Relaxed surfaces of Al6O (P3m1)

Miller indices refer to the conventional cell with roughly a = 2.8 Å, c = 43.2 Å. A slab's termination, or an adsorbate's site, needn't be the most stable one. Unless it was free, the lattice is the bulk crystal's, which may come from another functional.

A (0001) slab (18 Al and 3 O atoms), relaxed in r2SCAN+rVV10 with the first 16 atoms held:
21
Lattice="2.829 0 0 -1.4145 2.45 0 0 0 55.2772" pbc="T T F"
Al 1.415 0.817 11.604
Al 0 1.633 13.909
Al 0 0 16.216
Al 1.415 0.817 18.519
Al 0 1.633 20.812
Al 0 0 23.154
O 0 0 25.103
Al 1.415 0.817 26.076
O 0 1.633 27.056
Al 0 1.633 28.997
Al 1.415 0.817 31.35
Al 0 0 33.641
Al 0 1.633 35.94
Al 1.415 0.817 38.232
Al 0 0 40.537
Al 0 1.633 42.846
Al 0 1.633 7.008
Al 0 0 9.316
Al 1.415 0.817 45.119
Al 0 0 47.497
O 0 1.633 48.211

A (10-10) slab (90 Al and 15 O atoms), relaxed in r2SCAN+rVV10 with the first 67 atoms held:
105
Lattice="2.829 0 0 0 43.3864 0 0 0 31.0702" pbc="T T F"
Al 1.415 9.924 11.86
Al 1.415 16.827 11.86
O 1.415 23.071 11.86
Al 1.415 25.012 11.86
Al 1.415 31.955 11.86
Al 1.415 38.861 11.86
Al 0 7.619 12.677
Al 0 14.534 12.677
Al 0 22.091 12.677
Al 0 27.365 12.677
Al 0 34.247 12.677
Al 0 41.151 12.677
Al 1.415 5.327 13.493
Al 1.415 12.231 13.493
Al 1.415 19.169 13.493
O 1.415 21.118 13.493
Al 1.415 29.656 13.493
Al 1.415 36.552 13.493
Al 1.415 43.382 13.493
O 0 0.946 14.31
Al 0 2.975 14.31
Al 0 9.924 14.31
Al 0 16.827 14.31
O 0 23.071 14.31
Al 0 25.012 14.31
Al 0 31.955 14.31
Al 0 38.861 14.31
Al 1.415 7.619 15.127
Al 1.415 14.534 15.127
Al 1.415 22.091 15.127
Al 1.415 27.365 15.127
Al 1.415 34.247 15.127
Al 1.415 41.151 15.127
Al 0 5.327 15.943
Al 0 12.231 15.943
Al 0 19.169 15.943
O 0 21.118 15.943
Al 0 29.656 15.943
Al 0 36.552 15.943
Al 0 43.382 15.943
O 1.415 0.946 16.76
Al 1.415 2.975 16.76
Al 1.415 9.924 16.76
Al 1.415 16.827 16.76
O 1.415 23.071 16.76
Al 1.415 25.012 16.76
Al 1.415 31.955 16.76
Al 1.415 38.861 16.76
Al 0 7.619 17.577
Al 0 14.534 17.577
Al 0 22.091 17.577
Al 0 27.365 17.577
Al 0 34.247 17.577
Al 0 41.151 17.577
Al 1.415 5.327 18.393
Al 1.415 12.231 18.393
Al 1.415 19.169 18.393
O 1.415 21.118 18.393
Al 1.415 29.656 18.393
Al 1.415 36.552 18.393
Al 1.415 43.382 18.393
O 0 0.946 19.21
Al 0 2.975 19.21
Al 0 9.924 19.21
Al 0 16.827 19.21
Al 0 31.955 19.21
Al 0 38.861 19.21
O 1.415 23.091 6.963
Al 1.415 24.98 7.015
Al 0 22.282 7.778
Al 0 27.339 7.762
O 1.415 21.146 8.481
Al 1.415 29.666 8.547
Al 1.415 19.178 8.616
Al 0 16.815 9.4
Al 0 25.045 9.449
Al 0 31.95 9.379
O 0 23.079 9.451
Al 1.415 14.504 10.203
Al 1.415 22.082 10.218
Al 1.415 27.383 10.234
Al 1.415 34.261 10.207
Al 0 12.224 11.029
Al 0 19.172 11.034
O 0 21.117 11.033
Al 0 29.679 11.044
Al 0 36.57 11.023
Al 1.415 7.62 20.03
Al 1.415 41.144 20.048
Al 1.415 14.544 20.054
Al 1.415 34.235 20.061
Al 0 5.329 20.83
Al 0 43.348 20.827
Al 0 12.238 20.867
Al 0 36.544 20.895
Al 1.415 2.916 21.616
O 1.415 0.861 21.653
Al 1.415 9.906 21.68
Al 1.415 38.857 21.681
Al 0 7.602 22.513
Al 0 41.123 22.555
Al 1.415 5.239 23.288
Al 1.415 0.052 23.395
Al 0 2.832 24.022
O 0 0.927 24.088

A (10-15) slab (90 Al and 15 O atoms), relaxed in r2SCAN+rVV10 with the first 40 atoms held:
105
Lattice="2.829 0 0 1.4145 45.0826 0 0 0 25.6892" pbc="T T F"
Al 2.829 9.108 10.707
Al 2.829 27.209 10.726
Al 2.829 39.159 10.706
O 1.415 18.326 10.764
O 1.415 42.442 10.784
Al 1.415 6.666 10.866
Al 2.829 4.226 11.026
Al 1.415 1.798 11.189
Al 1.415 31.849 11.188
Al 1.415 44.395 11.336
Al 2.829 24.56 11.676
Al 2.829 36.511 11.656
O 2.829 19.984 12.081
Al 1.415 29.199 12.137
Al 1.415 41.084 12.098
Al 2.829 15.785 12.592
Al 1.415 18.819 12.601
Al 2.829 21.852 12.608
Al 2.829 33.845 12.6
Al 1.415 13.309 12.742
Al 2.829 10.88 12.905
Al 1.415 8.442 13.065
O 2.829 17.66 13.122
Al 1.415 26.543 13.084
Al 1.415 38.493 13.064
O 2.829 41.777 13.142
Al 2.829 6 13.224
Al 1.415 3.56 13.384
Al 2.829 1.132 13.547
Al 2.829 31.183 13.546
Al 2.829 43.729 13.694
Al 1.415 23.894 14.034
Al 1.415 35.846 14.014
O 1.415 19.318 14.439
Al 2.829 28.533 14.495
Al 2.829 40.418 14.456
Al 1.415 15.119 14.95
Al 2.829 18.153 14.958
Al 1.415 21.186 14.966
Al 1.415 33.179 14.958
Al 2.829 25.671 7.027
Al 1.415 42.413 7.223
O 2.829 21.272 7.326
Al 1.415 30.458 7.454
Al 2.829 23.078 7.837
Al 2.829 17.082 7.91
Al 1.415 20.284 7.918
Al 1.415 14.6 8.025
Al 2.829 35.159 7.954
Al 2.829 12.158 8.154
Al 1.415 9.739 8.33
O 2.829 19.015 8.313
Al 1.415 27.813 8.264
Al 1.415 39.855 8.295
O 2.829 43.195 8.397
Al 2.829 7.288 8.493
Al 1.415 4.844 8.644
Al 2.829 2.386 8.805
Al 2.829 32.495 8.757
Al 2.829 45.04 9.004
Al 1.415 37.195 9.241
Al 1.415 25.18 9.384
O 1.415 20.633 9.743
Al 2.829 41.8 9.679
Al 2.829 29.838 9.808
Al 1.415 16.44 10.238
Al 2.829 19.466 10.232
Al 1.415 22.523 10.246
Al 1.415 34.506 10.281
Al 2.829 13.94 10.393
Al 1.415 11.527 10.543
Al 2.829 12.666 15.099
Al 1.415 10.242 15.272
Al 2.829 7.8 15.42
O 1.415 16.98 15.441
Al 2.829 25.899 15.411
Al 2.829 37.863 15.525
O 1.415 41.09 15.491
Al 1.415 5.348 15.564
Al 2.829 2.914 15.747
Al 1.415 0.499 15.889
Al 1.415 30.556 15.86
Al 1.415 43.051 15.963
Al 2.829 35.222 16.339
Al 2.829 23.284 16.447
O 2.829 18.574 16.878
Al 1.415 27.904 16.914
Al 1.415 39.877 17.048
Al 1.415 17.308 17.272
Al 2.829 20.5 17.306
Al 2.829 14.498 17.356
Al 2.829 32.567 17.368
Al 1.415 12.075 17.485
Al 2.829 9.615 17.655
Al 1.415 7.157 17.787
Al 1.415 25.313 17.778
Al 2.829 4.699 17.941
O 2.829 16.313 17.86
Al 1.415 37.156 17.861
O 2.829 40.64 17.872
Al 1.415 2.268 18.136
Al 2.829 29.945 18.216
Al 1.415 44.882 18.223
Al 2.829 42.454 18.276
Al 1.415 34.561 18.718

A (01-15) slab (90 Al and 15 O atoms), relaxed in r2SCAN+rVV10 with the first 41 atoms held:
105
Lattice="2.829 0 0 -1.4145 45.0826 0 0 0 26.511" pbc="T T F"
O 0 0.466 11.142
Al 1.415 9.773 11.06
Al 0 5.127 11.523
Al 0 17.082 11.542
Al 1.415 25.625 11.676
Al 0 28.111 11.822
O 0 21.655 11.948
Al 1.415 12.436 12.005
Al 1.415 30.537 11.986
Al 0 32.971 12.147
O 1.415 23.756 12.203
Al 1.415 35.4 12.31
Al 0 7.776 12.472
Al 0 19.78 12.477
Al 0 37.84 12.47
Al 1.415 40.284 12.628
Al 0 42.709 12.792
Al 1.415 3.085 12.948
Al 0 -0.004 12.972
Al 1.415 15.096 12.951
Al 0 23.035 13.255
Al 0 10.438 13.418
O 1.415 1.132 13.5
Al 1.415 5.792 13.881
Al 1.415 17.747 13.9
Al 0 26.29 14.034
Al 1.415 28.776 14.18
O 1.415 22.32 14.306
Al 0 31.203 14.344
Al 0 13.102 14.363
Al 1.415 33.637 14.505
O 0 24.422 14.561
Al 0 36.065 14.668
Al 1.415 8.442 14.83
Al 1.415 20.445 14.835
Al 1.415 38.505 14.828
Al 0 40.95 14.986
Al 1.415 43.375 15.15
Al 1.415 0.662 15.33
Al 0 3.751 15.306
Al 0 15.762 15.309
Al 1.415 24.286 7.02
Al 0 26.754 7.1
Al 1.415 29.205 7.228
Al 0 31.625 7.411
O 1.415 22.449 7.479
Al 1.415 34.063 7.584
Al 0 36.498 7.738
Al 1.415 38.933 7.906
Al 0 41.335 7.974
Al 1.415 43.649 8.203
Al 1.415 1.748 8.262
Al 1.415 13.851 8.277
Al 0 21.892 8.476
Al 0 9.149 8.701
O 0 44.869 8.714
Al 1.415 4.503 9.176
Al 1.415 16.54 9.177
Al 0 25.004 9.346
O 1.415 20.975 9.459
Al 1.415 27.464 9.468
Al 0 11.778 9.556
Al 0 29.89 9.627
Al 1.415 32.293 9.806
O 0 23.099 9.883
Al 1.415 7.128 10.019
Al 0 34.721 9.96
Al 1.415 19.143 10.101
Al 1.415 37.163 10.131
Al 0 39.599 10.272
Al 1.415 42.016 10.396
Al 0 2.417 10.602
Al 0 14.466 10.62
Al 0 44.409 10.57
Al 1.415 22.36 10.893
Al 1.415 23.714 15.617
Al 1.415 11.095 15.813
O 0 1.771 15.874
Al 0 6.417 16.215
Al 0 18.372 16.261
Al 1.415 26.96 16.381
O 0 22.989 16.641
Al 0 29.372 16.576
Al 1.415 13.757 16.698
Al 1.415 31.845 16.739
Al 0 34.284 16.866
O 1.415 25.134 17.021
Al 1.415 36.722 17.058
Al 0 9.034 17.156
Al 0 21.066 17.205
Al 0 39.186 17.239
Al 1.415 41.64 17.364
Al 0 44.069 17.569
Al 1.415 4.3 17.71
Al 0 1.447 17.771
Al 1.415 16.388 17.769
Al 0 24.232 18.015
O 1.415 2.475 18.221
Al 0 11.735 18.239
Al 1.415 6.939 18.575
Al 1.415 19.021 18.612
O 1.415 23.706 19.018
Al 0 14.36 19.064
Al 1.415 9.631 19.494
Al 1.415 21.904 19.572

A (10-14) slab (90 Al and 15 O atoms), relaxed in r2SCAN+rVV10 with the first 48 atoms held:
105
Lattice="2.829 0 0 0 44.4794 0 0 0 27.9566" pbc="T T F"
Al 1.415 0.563 11.437
Al 1.415 23.138 11.513
Al 0 20.109 11.666
Al 0 27.848 11.74
Al 1.415 17.079 11.819
Al 1.415 32.506 11.955
Al 0 14.614 12.1
O 1.415 18.979 12.248
Al 0 37.186 12.175
Al 1.415 12.197 12.391
Al 1.415 41.776 12.374
Al 0 9.771 12.68
Al 0 25.253 12.828
Al 1.415 7.341 12.968
Al 1.415 29.91 13.043
Al 0 4.913 13.257
Al 0 34.574 13.259
O 0 42.523 13.38
Al 1.415 2.497 13.549
O 0 20.705 13.475
Al 1.415 39.24 13.476
Al 0 0.023 13.827
Al 0 22.598 13.903
Al 1.415 19.569 14.056
Al 1.415 27.308 14.129
Al 0 16.539 14.209
Al 0 31.966 14.344
Al 1.415 14.074 14.489
O 0 18.439 14.638
Al 1.415 36.647 14.564
Al 0 11.657 14.781
Al 0 41.236 14.764
Al 1.415 9.231 15.07
Al 1.415 24.713 15.218
Al 0 6.801 15.358
Al 0 29.37 15.433
Al 1.415 4.373 15.647
Al 1.415 34.034 15.649
O 1.415 41.983 15.77
Al 0 1.957 15.939
O 1.415 20.165 15.865
Al 0 38.7 15.866
Al 1.415 43.963 16.217
Al 1.415 22.059 16.293
Al 0 19.029 16.446
Al 0 26.768 16.519
Al 1.415 15.999 16.599
Al 1.415 31.426 16.734
Al 0 28.818 7.027
Al 0 38.254 7.456
Al 0 26.184 8.061
Al 1.415 30.903 8.28
Al 0 35.634 8.494
O 0 21.767 8.671
Al 1.415 40.317 8.651
Al 0 23.604 9.073
Al 1.415 20.803 9.305
Al 1.415 28.313 9.391
Al 0 17.607 9.462
Al 0 33.034 9.466
Al 1.415 15.132 9.699
O 0 19.558 9.767
Al 1.415 37.707 9.835
Al 0 42.249 9.942
Al 0 12.7 9.973
Al 1.415 10.292 10.279
Al 1.415 25.746 10.462
Al 0 7.851 10.564
Al 0 30.42 10.674
Al 1.415 5.417 10.845
Al 1.415 35.1 10.873
O 1.415 43.13 10.914
Al 0 2.98 11.137
O 1.415 21.241 11.115
Al 0 39.782 11.081
Al 0 13.552 16.874
O 1.415 17.882 16.987
Al 0 36.107 17.077
Al 1.415 40.676 17.132
Al 1.415 11.139 17.178
Al 0 8.706 17.46
Al 0 24.213 17.577
Al 1.415 6.267 17.729
Al 1.415 28.825 17.815
Al 0 3.843 18.038
Al 0 33.506 18.051
O 0 41.377 18.132
Al 1.415 1.434 18.315
O 0 19.543 18.341
Al 1.415 38.155 18.331
Al 0 43.39 18.548
Al 0 21.483 18.683
Al 1.415 18.299 18.8
Al 0 15.497 19.029
Al 0 30.912 19.089
Al 1.415 13.083 19.291
O 0 17.336 19.438
Al 0 10.634 19.589
Al 0 40.217 19.658
Al 1.415 8.185 19.86
Al 0 5.726 20.139
Al 1.415 3.295 20.454
O 1.415 40.915 20.524
Al 0 0.819 20.692
Al 1.415 42.788 20.879

A (01-12) slab (90 Al and 15 O atoms), relaxed in r2SCAN+rVV10 with the first 66 atoms held:
105
Lattice="2.829 0 0 0 43.6622 0 0 0 29.925" pbc="T T F"
Al 1.415 0.271 11.391
Al 1.415 14.9 11.382
O 0 21.534 11.455
Al 0 34.764 11.604
Al 0 19.598 11.673
Al 1.415 25.496 11.829
Al 0 3.323 11.868
O 1.415 23.567 12.047
O 0 1.306 12.095
Al 1.415 8.029 12.158
Al 1.415 37.146 12.157
Al 0 27.925 12.377
Al 0 12.703 12.452
Al 1.415 17.362 12.748
Al 0 39.532 12.709
Al 1.415 30.293 12.931
Al 0 22.685 12.968
Al 0 5.843 13.227
Al 1.415 41.899 13.264
Al 1.415 10.503 13.522
Al 0 32.669 13.485
Al 0 0.546 13.825
Al 0 15.175 13.817
O 1.415 21.809 13.889
Al 1.415 35.039 14.039
Al 1.415 19.873 14.108
Al 1.415 3.598 14.302
Al 0 25.771 14.264
O 1.415 1.581 14.53
O 0 23.842 14.482
Al 0 8.304 14.593
Al 0 37.421 14.592
Al 1.415 28.2 14.811
Al 1.415 12.978 14.887
Al 1.415 39.807 15.144
Al 0 17.637 15.182
Al 1.415 22.96 15.403
Al 0 30.568 15.366
Al 1.415 6.118 15.661
Al 0 42.174 15.699
Al 1.415 32.944 15.919
Al 0 10.778 15.957
Al 1.415 0.821 16.26
Al 1.415 15.45 16.251
O 0 22.084 16.324
Al 0 20.148 16.542
Al 0 35.314 16.473
Al 0 3.873 16.737
Al 1.415 26.046 16.698
O 1.415 24.117 16.916
O 0 1.856 16.965
Al 1.415 8.579 17.027
Al 1.415 37.696 17.026
Al 0 28.475 17.246
Al 0 13.253 17.321
Al 1.415 17.912 17.617
Al 0 40.082 17.579
Al 0 23.235 17.838
Al 1.415 30.843 17.8
Al 0 6.393 18.096
Al 1.415 42.449 18.133
Al 1.415 11.053 18.392
Al 0 33.219 18.354
Al 0 1.095 18.694
Al 0 15.725 18.686
O 1.415 22.359 18.758
Al 1.415 24.938 7.016
O 1.415 23.051 7.173
Al 0 27.358 7.498
Al 1.415 16.918 7.981
Al 1.415 29.757 8.019
Al 0 22.344 8.071
Al 0 32.119 8.596
Al 0 14.645 8.927
O 1.415 21.282 8.892
Al 1.415 19.372 9.239
Al 1.415 34.508 9.155
Al 0 25.266 9.431
O 0 23.305 9.654
Al 0 36.902 9.702
Al 1.415 27.674 9.947
Al 1.415 12.441 10.011
Al 1.415 39.291 10.273
Al 0 17.096 10.389
Al 1.415 22.404 10.529
Al 0 30.043 10.495
Al 0 41.663 10.758
Al 0 10.231 11.074
Al 1.415 32.391 11.065
Al 1.415 35.582 18.941
Al 1.415 20.541 19.03
Al 1.415 4.095 19.176
O 1.415 2.071 19.424
Al 0 8.843 19.457
Al 0 37.972 19.515
Al 1.415 13.52 19.777
Al 1.415 40.362 20.031
Al 1.415 6.601 20.448
Al 0 42.711 20.625
Al 0 11.294 20.834
Al 1.415 1.423 21.242
Al 0 4.245 21.625
O 0 2.361 21.849
Al 1.415 9.063 21.902
Al 0 6.764 22.833

A (10-13) slab (90 Al and 15 O atoms), relaxed in r2SCAN+rVV10 with the first 63 atoms held:
105
Lattice="2.829 0 0 1.4145 44.0046 0 0 0 29.5936" pbc="T T F"
Al 1.415 10.831 11.296
O 1.415 21.792 11.497
Al 2.829 8.42 11.716
Al 2.829 37.77 11.718
Al 1.415 42.363 11.668
Al 1.415 23.706 11.821
Al 2.829 28.421 11.791
Al 1.415 33.084 11.753
Al 1.415 6.012 12.136
Al 2.829 20.69 12.138
Al 1.415 17.672 12.455
Al 2.829 3.615 12.559
O 2.829 43.164 12.632
O 1.415 19.593 12.781
Al 2.829 15.227 12.869
Al 2.829 35.22 12.943
Al 1.415 39.891 12.906
Al 1.415 1.16 12.971
Al 2.829 25.889 13.019
Al 1.415 30.551 12.98
Al 1.415 12.829 13.291
Al 2.829 10.422 13.712
O 2.829 21.383 13.912
Al 1.415 8.011 14.132
Al 1.415 37.36 14.134
Al 2.829 41.954 14.084
Al 2.829 23.297 14.236
Al 1.415 28.012 14.207
Al 2.829 32.675 14.168
Al 2.829 5.603 14.552
Al 1.415 20.281 14.554
Al 2.829 17.263 14.871
Al 1.415 3.206 14.974
O 1.415 42.755 15.048
O 2.829 19.184 15.196
Al 1.415 14.817 15.285
Al 2.829 39.482 15.322
Al 2.829 0.751 15.387
Al 1.415 25.48 15.435
Al 2.829 30.142 15.396
Al 1.415 34.811 15.359
Al 2.829 12.42 15.707
Al 1.415 10.013 16.128
O 1.415 20.974 16.328
Al 2.829 7.602 16.547
Al 2.829 36.951 16.55
Al 1.415 41.545 16.499
Al 2.829 27.602 16.622
Al 1.415 32.266 16.584
Al 1.415 22.888 16.652
Al 1.415 5.193 16.968
Al 2.829 19.871 16.969
Al 1.415 16.854 17.286
Al 2.829 2.797 17.39
O 2.829 42.345 17.463
O 1.415 18.775 17.612
Al 2.829 14.408 17.7
Al 1.415 39.072 17.737
Al 1.415 0.341 17.802
Al 1.415 29.732 17.812
Al 2.829 34.402 17.774
Al 2.829 25.071 17.85
Al 1.415 12.01 18.123
Al 2.829 29.155 7.06
Al 2.829 26.567 8.207
Al 1.415 31.311 8.186
Al 2.829 36.1 8.183
O 2.829 22.176 9.04
Al 2.829 33.499 9.237
Al 2.829 24.033 9.349
Al 1.415 38.212 9.334
Al 1.415 28.766 9.432
Al 1.415 21.249 9.727
Al 2.829 18.072 10.071
O 2.829 20.031 10.263
Al 1.415 15.623 10.443
Al 2.829 40.358 10.436
Al 1.415 26.251 10.624
Al 2.829 30.947 10.595
Al 1.415 35.607 10.559
Al 2.829 13.214 10.847
Al 2.829 9.604 18.546
Al 1.415 7.188 18.946
O 2.829 20.506 18.854
Al 2.829 41.096 18.887
Al 2.829 31.87 18.968
Al 1.415 36.546 18.974
Al 2.829 22.449 19.085
Al 2.829 4.783 19.386
Al 1.415 19.289 19.384
Al 2.829 16.497 19.747
Al 1.415 2.39 19.792
O 1.415 41.827 19.857
Al 1.415 14.087 20.133
O 2.829 18.355 20.069
Al 2.829 38.62 20.228
Al 1.415 43.878 20.162
Al 2.829 11.654 20.561
Al 1.415 9.219 20.971
Al 2.829 6.773 21.381
Al 1.415 40.749 21.446
Al 1.415 4.358 21.829
Al 2.829 1.89 22.197
O 2.829 41.503 22.268
Al 2.829 43.39 22.519

A (01-13) slab (90 Al and 15 O atoms), relaxed in r2SCAN+rVV10 with the first 63 atoms held:
105
Lattice="2.829 0 0 -1.4145 44.0046 0 0 0 29.7084" pbc="T T F"
Al 1.415 37.266 11.474
O 0 21.639 11.637
Al 1.415 25.616 11.791
Al 1.415 5.661 11.858
Al 0 10.33 11.896
Al 1.415 15.011 11.931
Al 0 39.679 11.894
Al 0 19.718 11.962
O 1.415 23.702 12.115
Al 0 28.072 12.203
Al 1.415 42.073 12.316
Al 1.415 30.467 12.626
Al 1.415 0.405 12.749
Al 0 32.87 13.047
Al 0 3.479 13.056
Al 1.415 8.194 13.086
Al 0 12.877 13.121
Al 0 22.872 13.084
Al 1.415 17.546 13.158
O 0 1.478 13.395
Al 1.415 35.267 13.47
Al 0 37.675 13.89
O 1.415 22.049 14.052
Al 0 26.025 14.207
Al 0 6.071 14.274
Al 1.415 10.739 14.311
Al 0 15.421 14.347
Al 1.415 40.088 14.309
Al 1.415 20.128 14.378
O 0 24.111 14.531
Al 1.415 28.481 14.619
Al 0 42.483 14.732
Al 0 30.876 15.042
Al 0 0.814 15.165
Al 1.415 3.888 15.472
Al 0 8.604 15.502
Al 1.415 13.287 15.537
Al 1.415 23.282 15.5
Al 1.415 33.279 15.463
Al 0 17.955 15.574
O 1.415 1.887 15.811
Al 0 35.676 15.885
Al 1.415 38.085 16.305
O 0 22.458 16.468
Al 1.415 26.434 16.622
Al 1.415 6.48 16.69
Al 0 11.149 16.727
Al 0 40.498 16.725
Al 1.415 15.83 16.762
Al 0 20.537 16.793
O 1.415 24.52 16.947
Al 0 28.89 17.035
Al 1.415 42.892 17.148
Al 1.415 31.285 17.457
Al 1.415 1.223 17.58
Al 0 4.297 17.888
Al 1.415 9.013 17.917
Al 0 23.691 17.916
Al 0 33.688 17.878
Al 0 13.696 17.952
Al 1.415 18.364 17.99
O 0 2.297 18.227
Al 1.415 36.085 18.301
Al 1.415 24.786 7.016
O 1.415 22.911 7.278
Al 0 27.232 7.36
Al 1.415 29.654 7.749
Al 0 22.254 8.213
Al 0 32.04 8.194
Al 1.415 16.811 8.438
Al 1.415 34.448 8.627
Al 0 36.858 9.037
O 1.415 21.239 9.093
Al 0 25.251 9.407
Al 0 14.599 9.51
Al 1.415 39.267 9.465
Al 1.415 19.352 9.552
O 0 23.303 9.739
Al 1.415 27.684 9.792
Al 0 41.643 9.815
Al 0 30.079 10.209
Al 1.415 43.911 10.304
Al 1.415 32.45 10.649
Al 1.415 3.044 10.659
Al 1.415 12.471 10.697
Al 1.415 22.456 10.665
Al 0 17.144 10.823
O 1.415 1.055 10.94
Al 0 34.847 11.061
Al 0 38.508 18.774
O 1.415 23.072 18.887
Al 0 6.839 19.068
Al 1.415 11.54 19.095
Al 0 16.253 19.193
Al 1.415 40.939 19.167
Al 1.415 21.232 19.276
Al 0 43.341 19.628
Al 0 1.766 20.081
Al 1.415 4.604 20.322
Al 0 9.351 20.279
Al 1.415 14.129 20.372
O 1.415 2.738 20.645
Al 1.415 7.144 21.467
Al 0 11.965 21.485
Al 1.415 9.824 22.634

A (01-14) slab (90 Al and 15 O atoms), relaxed in r2SCAN+rVV10 with the first 50 atoms held:
105
Lattice="2.829 0 0 0 44.4794 0 0 0 28.1081" pbc="T T F"
Al 1.415 12.47 11.369
Al 1.415 42.119 11.37
Al 0 7.792 11.589
Al 0 -0.004 11.675
Al 1.415 25.657 11.74
Al 1.415 3.082 11.815
O 0 21.678 11.801
Al 0 28.132 12.018
Al 0 19.778 12.23
O 1.415 23.764 12.167
O 1.415 1.103 12.263
Al 1.415 30.547 12.31
Al 1.415 15.076 12.455
Al 0 32.969 12.6
Al 0 10.4 12.674
Al 1.415 5.736 12.89
Al 1.415 35.385 12.891
Al 0 22.988 13.18
Al 0 37.813 13.18
Al 1.415 17.673 13.543
Al 1.415 40.245 13.468
Al 0 13.01 13.759
Al 0 42.659 13.76
Al 1.415 8.332 13.979
Al 1.415 0.536 14.065
Al 0 26.197 14.129
Al 0 3.622 14.205
O 1.415 22.218 14.191
Al 1.415 28.672 14.408
Al 1.415 20.318 14.62
O 0 24.303 14.557
O 0 1.642 14.652
Al 0 31.086 14.7
Al 0 15.616 14.845
Al 1.415 33.509 14.99
Al 1.415 10.94 15.064
Al 0 6.276 15.28
Al 0 35.925 15.281
Al 1.415 23.528 15.57
Al 1.415 38.353 15.57
Al 0 18.213 15.933
Al 0 40.785 15.858
Al 1.415 13.55 16.149
Al 1.415 43.199 16.15
Al 0 8.872 16.368
Al 0 1.075 16.455
Al 1.415 26.737 16.519
Al 1.415 4.161 16.595
O 0 22.758 16.581
Al 0 29.212 16.798
Al 1.415 24.566 7.019
Al 0 27.028 7.228
O 1.415 22.707 7.38
Al 1.415 29.468 7.486
Al 1.415 13.998 7.788
Al 0 31.877 7.797
Al 1.415 34.305 8.101
Al 0 22.098 8.347
Al 0 36.732 8.39
Al 1.415 39.158 8.688
Al 1.415 16.707 8.792
Al 0 41.552 8.901
Al 0 11.916 9.002
O 1.415 21.129 9.279
Al 1.415 43.846 9.262
Al 0 25.159 9.379
Al 0 2.531 9.468
Al 1.415 27.611 9.631
O 0 0.547 9.829
O 0 23.228 9.815
Al 1.415 19.272 9.85
Al 0 30.027 9.919
Al 0 14.568 10.11
Al 1.415 32.418 10.226
Al 1.415 9.838 10.267
Al 0 5.246 10.508
Al 0 34.835 10.509
Al 1.415 22.436 10.785
Al 1.415 37.269 10.812
Al 0 39.7 11.086
Al 0 17.145 11.195
Al 0 20.822 17.03
O 1.415 24.88 17.05
O 1.415 2.143 17.059
Al 1.415 31.639 17.128
Al 1.415 16.15 17.339
Al 0 11.461 17.423
Al 0 34.052 17.386
Al 1.415 6.769 17.629
Al 1.415 36.467 17.703
Al 0 23.938 18.005
Al 0 38.912 18.015
Al 1.415 18.72 18.327
Al 1.415 41.351 18.27
Al 0 14.066 18.569
Al 0 43.762 18.607
Al 1.415 9.352 18.706
Al 1.415 1.731 18.937
Al 0 4.578 18.998
O 1.415 23.363 18.982
O 0 2.734 19.439
Al 1.415 21.532 19.432
Al 1.415 11.982 19.811
Al 0 7.193 20.017
Al 0 9.9 21.031

A (01-13) slab (90 Al and 15 O atoms), relaxed in r2SCAN+rVV10 with the first 36 atoms held:
105
Lattice="2.829 0 0 -1.4145 44.0046 0 0 0 26.1688" pbc="T T F"
O 1.415 1.069 10.98
Al 0 34.857 11.054
Al 1.415 37.266 11.474
O 0 21.639 11.637
Al 1.415 25.616 11.791
Al 1.415 5.661 11.858
Al 0 10.33 11.896
Al 1.415 15.011 11.931
Al 0 39.679 11.894
Al 0 19.718 11.962
O 1.415 23.702 12.115
Al 0 28.072 12.203
Al 1.415 42.073 12.316
Al 1.415 30.467 12.626
Al 1.415 0.405 12.749
Al 0 32.87 13.047
Al 0 3.479 13.056
Al 1.415 8.194 13.086
Al 0 12.877 13.121
Al 0 22.872 13.084
Al 1.415 17.546 13.158
O 0 1.478 13.395
Al 1.415 35.267 13.47
Al 0 37.675 13.89
O 1.415 22.049 14.052
Al 0 26.025 14.207
Al 0 6.071 14.274
Al 1.415 10.739 14.311
Al 0 15.421 14.347
Al 1.415 40.088 14.309
Al 1.415 20.128 14.378
O 0 24.111 14.531
Al 1.415 28.481 14.619
Al 0 42.483 14.732
Al 0 30.876 15.042
Al 0 0.814 15.165
Al 1.415 24.773 7.006
Al 0 38.88 7.082
Al 1.415 14.264 7.184
O 1.415 22.9 7.275
Al 0 27.209 7.352
Al 1.415 41.232 7.428
Al 1.415 29.627 7.737
Al 0 43.511 7.88
Al 0 22.244 8.21
Al 0 31.994 8.183
Al 0 2.695 8.293
Al 1.415 7.464 8.283
Al 0 12.127 8.328
Al 1.415 16.877 8.341
O 0 0.661 8.49
Al 1.415 34.387 8.617
Al 0 36.787 8.972
O 1.415 21.228 9.09
Al 0 5.332 9.388
Al 1.415 9.947 9.409
Al 0 25.243 9.398
Al 1.415 39.245 9.49
Al 0 14.666 9.561
Al 1.415 19.351 9.563
O 0 23.294 9.736
Al 1.415 27.674 9.783
Al 0 41.655 9.893
Al 0 30.059 10.197
Al 0 0.014 10.296
Al 1.415 32.441 10.64
Al 1.415 3.088 10.654
Al 0 7.818 10.697
Al 1.415 12.503 10.741
Al 1.415 22.452 10.663
Al 0 17.147 10.771
Al 1.415 3.83 15.469
Al 0 8.6 15.524
Al 1.415 13.274 15.523
Al 1.415 23.294 15.504
Al 1.415 33.262 15.46
Al 0 17.912 15.568
O 1.415 1.833 15.836
Al 0 35.658 15.854
Al 1.415 38.096 16.27
O 0 22.469 16.444
Al 1.415 6.424 16.597
Al 1.415 26.441 16.608
Al 0 11.113 16.697
Al 0 20.486 16.795
Al 0 40.545 16.826
Al 1.415 15.798 16.875
O 1.415 24.564 17.059
Al 0 28.801 17.066
Al 1.415 42.922 17.219
Al 1.415 31.212 17.496
Al 1.415 1.312 17.699
Al 0 4.146 17.866
Al 0 13.624 17.945
Al 0 23.552 17.945
Al 0 33.631 17.878
Al 1.415 8.915 18.028
Al 1.415 18.308 17.971
O 0 2.295 18.24
Al 1.415 36.034 18.271
Al 0 38.41 18.646
O 1.415 22.919 18.882
Al 0 6.642 18.983
Al 1.415 11.486 19.092
Al 1.415 21.064 19.227
